Relaxed structures: Hf2Mo2C3

Films of Hf2Mo2C3 were cut with (001) or (110) faces. Each has the bulk's composition, and bare surfaces. Indices refer to the conventional cell of the ordered crystal (C2/m). The in-plane lattice was held at the bulk's, and all atoms relaxed.

Hf2Mo2C3 (C2/m), relaxed in PBEsol:
{"group": "C2/m", "cell": {"a": 10.62, "b": 3.157, "c": 5.395, "beta": 105.23}, "sites": [["C", "2a", 0, 0, 0], ["C", "4i", 0.25, 0, 0.75], ["Hf", "4i", 0.1183, 0.5, 0.8544], ["Mo", "4i", 0.1423, 0, 0.3526]]}

Hf2Mo2C3 (C2/m), relaxed in r2SCAN+rVV10:
{"group": "C2/m", "cell": {"a": 10.665, "b": 3.173, "c": 5.413, "beta": 105.3}, "sites": [["C", "2a", 0, 0, 0], ["C", "4i", 0.25, 0, 0.7507], ["Hf", "4i", 0.118, 0.5, 0.8537], ["Mo", "4i", 0.1421, 0, 0.3526]]}

The (001) surface of Hf2Mo2C3 (C2/m), 15.6 Å film, relaxed in r2SCAN:
21
Lattice="3.1808 0 0 -1.5904 5.351 0 0 0 27.0846" pbc="T T F"
Mo 1.59 3.097 6.586
C 0 1.8 6.927
Hf 1.59 0.274 7.553
C 1.59 4.06 8.263
Hf 0 2.597 9.144
C 1.59 1.044 9.607
Mo 1.59 5.057 10.121
Mo 1.59 1.454 11.704
C 0 0.167 12.236
Hf 0 3.957 12.769
C 1.59 2.489 13.542
Hf 0 1.021 14.316
C 0 4.812 14.849
Mo 1.59 3.525 15.381
Mo 0 5.273 16.964
C 1.59 3.935 17.477
Hf 0 2.381 17.941
C 1.59 0.919 18.821
Hf 1.59 4.704 19.531
C 0 3.179 20.158
Mo 1.59 1.882 20.499

The (001) surface of Hf2Mo2C3 (C2/m), 15.6 Å film, relaxed in PBEsol:
21
Lattice="3.1567 0 0 -1.5783 5.31 0 0 0 27.0846" pbc="T T F"
Mo 1.578 3.03 6.615
C 0 1.749 6.947
Hf 1.578 0.222 7.586
C 1.578 3.994 8.298
Hf 0 2.537 9.155
C 1.578 0.996 9.63
Mo 1.578 4.983 10.143
Mo 1.578 1.449 11.709
C 0 0.167 12.239
Hf 0 3.93 12.775
C 1.578 2.47 13.542
Hf 0 1.011 14.31
C 0 4.774 14.845
Mo 1.578 3.492 15.376
Mo 0 5.268 16.942
C 1.578 3.945 17.455
Hf 0 2.403 17.93
C 1.578 0.947 18.786
Hf 1.578 4.718 19.498
C 0 3.192 20.138
Mo 1.578 1.91 20.469

The (001) surface of Hf2Mo2C3 (C2/m), 15.6 Å film, relaxed in r2SCAN+rVV10:
21
Lattice="3.1732 0 0 -1.5866 5.3324 0 0 0 27.0846" pbc="T T F"
Mo 1.587 3.062 6.591
C 0 1.765 6.935
Hf 1.587 0.244 7.563
C 1.587 4.019 8.272
Hf 0 2.562 9.151
C 1.587 1.013 9.612
Mo 1.587 5.007 10.133
Mo 1.587 1.453 11.701
C 0 0.166 12.239
Hf 0 3.943 12.77
C 1.587 2.481 13.542
Hf 0 1.019 14.315
C 0 4.796 14.845
Mo 1.587 3.509 15.384
Mo 0 5.286 16.952
C 1.587 3.948 17.472
Hf 0 2.399 17.933
C 1.587 0.943 18.813
Hf 1.587 4.718 19.521
C 0 3.196 20.149
Mo 1.587 1.9 20.493

The (110) surface of Hf2Mo2C3 (C2/m), 9.0 Å film, relaxed in r2SCAN:
21
Lattice="5.4301 -0.0138 0 -1.4192 5.3989 0 0 0 21.3357" pbc="T T F"
Hf -0.342 4.627 6.614
C 3.297 3.474 6.934
Mo 1.561 2.387 7.364
C 0.074 0.915 7.546
Mo 2.528 4.949 8.085
C 0.622 3.888 8.395
Hf 4.3 2.477 8.746
Hf 1.161 0.236 9.543
C 3.353 4.317 9.899
Mo 1.492 3.261 10.218
C -0.005 1.871 10.668
Mo 3.929 0.467 11.118
C 0.649 4.81 11.437
Hf 4.26 3.491 11.793
Hf 1.121 1.251 12.59
C 3.379 5.239 12.94
Mo 1.474 4.178 13.251
C -0.083 2.826 13.789
Mo 3.86 1.34 13.971
C 2.124 0.254 14.402
Hf -1.086 4.513 14.722

The (110) surface of Hf2Mo2C3 (C2/m), 9.0 Å film, relaxed in PBEsol:
21
Lattice="5.3955 0.0005 0 -1.396 5.3608 0 0 0 21.3357" pbc="T T F"
Hf -0.314 4.61 6.64
C 3.291 3.468 6.945
Mo 1.589 2.348 7.41
C 0.072 0.91 7.564
Mo 2.518 4.937 8.093
C 0.647 3.857 8.415
Hf 4.289 2.488 8.757
Hf 1.145 0.234 9.552
C 3.338 4.307 9.898
Mo 1.502 3.238 10.226
C 0 1.859 10.668
Mo 3.894 0.48 11.11
C 0.661 4.772 11.437
Hf 4.251 3.484 11.784
Hf 1.106 1.23 12.579
C 3.353 5.222 12.921
Mo 1.482 4.142 13.243
C -0.072 2.808 13.771
Mo 3.807 1.37 13.926
C 2.105 0.25 14.391
Hf -1.082 4.469 14.696

The (110) surface of Hf2Mo2C3 (C2/m), 9.0 Å film, relaxed in r2SCAN+rVV10:
21
Lattice="5.4135 -0.0033 0 -1.4044 5.3832 0 0 0 21.3357" pbc="T T F"
Hf -0.324 4.615 6.617
C 3.298 3.473 6.934
Mo 1.573 2.375 7.371
C 0.075 0.913 7.549
Mo 2.527 4.947 8.086
C 0.633 3.874 8.401
Hf 4.294 2.482 8.752
Hf 1.158 0.236 9.544
C 3.351 4.318 9.899
Mo 1.502 3.248 10.222
C -0.001 1.866 10.668
Mo 3.909 0.481 11.114
C 0.656 4.794 11.437
Hf 4.253 3.493 11.792
Hf 1.117 1.247 12.584
C 3.374 5.239 12.935
Mo 1.48 4.165 13.25
C -0.077 2.819 13.786
Mo 3.838 1.355 13.965
C 2.114 0.256 14.401
Hf -1.083 4.5 14.719
